Relaxed structures: P21/c LaTaO4(100) on F-43m VFeSb(110)

1 cell of LaTaO4(100) on 2 of VFeSb(110), with [010] along [001]; the film is strained by +4.0% and +3.2% in the plane and −2.8% along its normal. The learned potential PET-MAD placed the film on the substrate, for up to three pairs of terminations. DFT then relaxed up to 6 Å on each side of the interface, with the rest of the substrate held and the rest of the film rigid, and the same atoms of each slab alone.

The interface (22 Fe, 12 La, 48 O, 22 Sb, 12 Ta and 22 V atoms), relaxed in r2SCAN+rVV10:
138
Lattice="0 5.7383 0 -8.1151 0 0 0 0 56" pbc="T T F"
Sb -4.058 2.68 6.571
Sb -0.001 2.68 6.571
Fe -6.086 4.205 6.997
Fe -2.029 4.205 6.997
V -4.059 5.588 6.995
V -0.002 5.588 6.995
V -6.086 2.849 8.696
V -2.029 2.849 8.696
Fe -4.059 1.352 8.776
Fe -0.002 1.352 8.776
Sb -6.088 5.712 8.907
Sb -2.03 5.712 8.907
Sb -4.059 2.826 10.796
Sb -0.002 2.826 10.796
Fe -6.089 4.268 10.909
Fe -2.031 4.268 10.909
V -4.057 5.696 10.892
V 0.001 5.696 10.892
Sb -6.086 0 12.872
Sb -2.029 0 12.872
Fe -4.058 1.435 12.872
Fe 0 1.435 12.872
V -6.086 2.869 12.872
V -2.029 2.869 12.872
V -4.058 0 14.901
V 0 0 14.901
Sb -4.058 2.869 14.901
Sb 0 2.869 14.901
Fe -6.086 4.304 14.901
Fe -2.029 4.304 14.901
Sb -6.086 0 16.929
Sb -2.029 0 16.929
Fe -4.058 1.435 16.929
Fe 0 1.435 16.929
V -6.086 2.869 16.929
V -2.029 2.869 16.929
V -4.058 0 18.958
V 0 0 18.958
Sb -4.058 2.869 18.958
Sb 0 2.869 18.958
Fe -6.086 4.304 18.958
Fe -2.029 4.304 18.958
Sb -6.086 0 20.987
Sb -2.029 0 20.987
Fe -4.058 1.435 20.987
Fe 0 1.435 20.987
V -6.086 2.869 20.987
V -2.029 2.869 20.987
V -8.113 0 23.013
Sb -4.058 2.859 23.016
Sb 0.001 2.863 23.009
Fe -6.086 4.301 23.018
Fe -2.029 4.299 23.012
V -4.06 5.734 23.017
Sb -2.025 0.016 25.038
V -6.093 2.844 25.028
V -2.02 2.851 25.027
Sb -6.091 0.011 25.056
Fe -8.114 1.424 25.05
Fe -4.06 1.415 25.06
Fe -2.022 4.248 26.947
Sb -8.113 2.84 27.025
Sb -4.057 2.865 27.001
Fe -6.092 4.252 26.974
V -4.04 5.541 27.158
V -0.023 5.535 27.186
O -4.006 0.124 29.032
O -0.069 0.101 29.061
O -4.025 2.907 29.697
La -6.066 4.337 29.741
La -2.003 4.33 29.832
O -8.073 2.885 29.883
O -6.094 0.927 30.616
Ta -8.038 1.237 30.746
Ta -4 1.3 30.663
O -2.034 1.248 30.803
O -0.176 5.051 31.642
O -3.888 5.196 31.703
O -4.447 2.385 32.182
O -7.857 2.12 32.471
O -2.078 3.685 33.257
Ta -0.184 3.971 33.286
Ta -4.279 4.064 33.265
O -6.148 4.427 33.288
La -6.216 1.081 34.516
La -2.168 1.274 34.49
O -4.279 2.674 34.533
O -0.248 5.451 34.509
O -8.069 2.729 34.867
O -4.019 5.374 34.867
O -2.31 2.498 36.49
O -6.356 5.581 36.486
O -6.076 2.527 36.839
La -4.134 4.126 36.837
O -1.98 5.537 36.846
La -0.071 3.953 36.871
O -4.275 0.721 38.075
Ta -6.132 1.068 38.069
Ta -2.097 1.272 38.053
O -0.243 1.628 38.088
O -2.745 3.054 38.929
O -6.782 5.035 38.921
O -2.052 0.19 39.682
O -6.079 2.16 39.678
O -0.486 3.641 40.54
Ta -2.579 4.128 40.55
Ta -6.624 3.972 40.566
O -4.556 4.472 40.557
La -0.598 1.274 41.745
La -4.646 1.081 41.77
O -2.709 2.674 41.787
O -6.793 5.451 41.763
O -6.498 2.729 42.121
O -2.449 5.374 42.122
O -0.74 2.498 43.744
O -4.786 5.581 43.74
O -4.506 2.527 44.093
La -6.616 3.953 44.125
La -2.564 4.126 44.091
O -0.409 5.537 44.1
Ta -4.58 1.046 45.326
Ta -0.523 1.292 45.319
O -2.686 0.737 45.377
O -6.746 1.61 45.394
O -1.052 2.995 46.264
O -5.117 5.081 46.256
O -0.434 0.125 46.888
O -4.484 2.211 46.892
O -6.899 3.648 47.929
O -2.844 4.438 47.925
Ta -4.997 3.987 48.017
Ta -0.943 4.092 48.012
La -7.085 1.168 48.536
La -3.022 1.17 48.551
O -1.028 2.462 48.977
O -5.085 5.621 48.972
O -4.65 2.719 49.356
O -0.599 5.367 49.351

The strained slab of P21/c LaTaO4(100) alone (12 La, 48 O and 12 Ta atoms), relaxed in r2SCAN+rVV10:
72
Lattice="0 5.7383 0 -8.1151 0 0 0 0 33.6" pbc="T T F"
O -4.213 2.289 6.771
O -0.164 5.35 6.76
O -7.807 2.51 7.14
O -3.754 5.118 7.149
La -5.824 3.833 7.597
La -1.756 3.804 7.572
Ta -7.925 0.882 8.1
Ta -3.866 1.013 8.1
O -6.016 0.54 8.195
O -1.958 1.35 8.198
O -4.375 2.778 9.236
O -0.299 4.834 9.218
O -7.834 1.963 9.85
O -3.77 5.669 9.859
O -2.094 3.443 10.723
O -6.151 4.188 10.732
Ta -8.03 3.738 10.798
Ta -3.971 3.891 10.791
La -6.205 0.842 12.006
La -2.157 1.036 11.981
O -4.268 2.436 12.024
O -0.237 5.213 11.999
O -8.057 2.491 12.357
O -4.008 5.136 12.358
O -2.299 2.26 13.98
O -6.345 5.343 13.976
O -6.065 2.289 14.329
La -4.123 3.888 14.327
O -1.968 5.299 14.336
La -0.06 3.715 14.361
Ta -2.086 1.034 15.543
O -4.263 0.482 15.566
Ta -6.121 0.83 15.559
O -0.232 1.39 15.578
O -2.734 2.816 16.419
O -6.771 4.797 16.411
O -6.068 1.922 17.168
O -2.04 5.69 17.172
O -0.475 3.403 18.03
Ta -2.567 3.889 18.04
O -4.545 4.234 18.047
Ta -6.613 3.733 18.056
La -0.587 1.036 19.235
La -4.635 0.842 19.26
O -2.698 2.436 19.278
O -6.782 5.213 19.253
O -6.487 2.491 19.611
O -2.438 5.136 19.612
O -0.728 2.26 21.234
O -4.775 5.343 21.231
O -4.494 2.289 21.583
La -6.605 3.715 21.615
La -2.553 3.888 21.581
O -0.398 5.299 21.59
Ta -4.568 0.808 22.816
Ta -0.512 1.054 22.809
O -2.675 0.499 22.867
O -6.735 1.372 22.884
O -5.106 4.843 23.746
O -1.041 2.757 23.754
O -4.473 1.973 24.383
O -0.423 5.625 24.378
O -6.888 3.41 25.419
O -2.833 4.2 25.415
Ta -4.986 3.749 25.507
Ta -0.932 3.854 25.503
La -7.074 0.93 26.026
La -3.01 0.932 26.042
O -1.017 2.224 26.467
O -5.074 5.383 26.462
O -4.639 2.481 26.846
O -0.587 5.129 26.841
